Relaxed surfaces of Zr2Rh3Pd3 (Pmmm)

Miller indices refer to the conventional cell with roughly a = 4.0 Å, b = 4.0 Å, c = 7.9 Å. A slab's termination, or an adsorbate's site, needn't be the most stable one. Unless it was free, the lattice is the bulk crystal's, which may come from another functional.

A (001) slab (3 Pd, 3 Rh and 2 Zr atoms), relaxed in RPBE with the first 4 atoms held:
8
Lattice="4.0284 0 0 0 4.0757 0 0 0 20.9215" pbc="T T F"
Rh 2.014 0 9.467
Rh 0 2.038 9.467
Zr 0 0 11.401
Pd 2.014 2.038 11.434
Pd 2.014 2.038 7.511
Zr 0 0 7.739
Rh 2.014 0 13.281
Pd 0 2.038 13.378

A (001) slab (3 Pd, 3 Rh and 2 Zr atoms), relaxed in RPBE with the first 4 atoms held:
8
Lattice="4.0284 0 0 0 4.0757 0 0 0 20.9215" pbc="T T F"
Pd 2.014 2.038 6.261
Zr 0 0 6.489
Rh 2.014 0 8.217
Rh 0 2.038 8.217
Pd 2.014 2.038 10.213
Zr 0 0 10.287
Rh 2.014 0 12.098
Pd 0 2.038 12.203

A (001) slab (3 Pd, 3 Rh and 2 Zr atoms), relaxed in RPBE with the first 4 atoms held:
8
Lattice="4.0284 0 0 0 4.0757 0 0 0 20.9215" pbc="T T F"
Pd 0 2.038 6.294
Rh 2.014 0 6.391
Pd 2.014 2.038 8.237
Zr 0 0 8.271
Rh 2.014 0 10.269
Rh 0 2.038 10.301
Zr 0 0 11.997
Pd 2.014 2.038 12.232

A (001) slab with CO added as an adsorbate (1 C, 1 O, 6 Pd, 6 Rh and 4 Zr atoms), relaxed in RPBE with the first 8 atoms held:
18
Lattice="4.0284 4.0757 0 -4.0284 4.0757 0 0 0 20.9215" pbc="T T F"
Pd -2.014 2.038 6.261
Pd 2.014 2.038 6.261
Zr 0 0 6.489
Zr 0 4.076 6.489
Rh 0 2.038 8.217
Rh -2.014 4.076 8.217
Rh 2.014 4.076 8.217
Rh 0 6.113 8.217
Pd -2.014 2.038 10.165
Pd 2.014 2.038 10.227
Zr 0 0 10.281
Zr 0 4.076 10.281
Pd 0.12 2.038 12.235
Rh -2.014 3.903 12.186
Rh 2.014 4.248 12.186
Pd -0.12 6.113 12.235
C -2.014 2.038 13.183
O -2.014 2.038 14.395

A (001) slab with CO added as an adsorbate (1 C, 1 O, 6 Pd, 6 Rh and 4 Zr atoms), relaxed in RPBE with the first 8 atoms held:
18
Lattice="4.0284 4.0757 0 -4.0284 4.0757 0 0 0 20.9215" pbc="T T F"
Pd -2.014 2.038 6.261
Pd 2.014 2.038 6.261
Zr 0 0 6.489
Zr 0 4.076 6.489
Rh 0 2.038 8.217
Rh -2.014 4.076 8.217
Rh 2.014 4.076 8.217
Rh 0 6.113 8.217
Pd 2.007 2.055 10.208
Zr -3.975 4.041 10.248
Pd 2.035 6.057 10.24
Zr -0.041 4.067 10.258
Rh -2.029 4.069 12.076
Rh 1.972 4.07 12.194
Pd -0.001 6.117 12.194
Pd -0.011 2.04 12.262
C 1.671 2.667 13.483
O 1.775 2.299 14.606

A (001) slab with CO added as an adsorbate (1 C, 1 O, 6 Pd, 6 Rh and 4 Zr atoms), relaxed in RPBE with the first 8 atoms held:
18
Lattice="4.0284 4.0757 0 -4.0284 4.0757 0 0 0 20.9215" pbc="T T F"
Pd -2.014 2.038 6.261
Pd 2.014 2.038 6.261
Zr 0 0 6.489
Zr 0 4.076 6.489
Rh 0 2.038 8.217
Rh -2.014 4.076 8.217
Rh 2.014 4.076 8.217
Rh 0 6.113 8.217
Pd -2.014 2.049 10.197
Pd -2.014 6.067 10.246
Zr 0.041 4.054 10.258
Zr 3.987 4.054 10.258
Rh 2.014 4.065 12.085
Pd -0.019 2.035 12.232
Rh -2.014 4.066 12.181
Pd 0.019 6.111 12.232
C -2.014 2.545 13.383
O -2.014 2.163 14.512
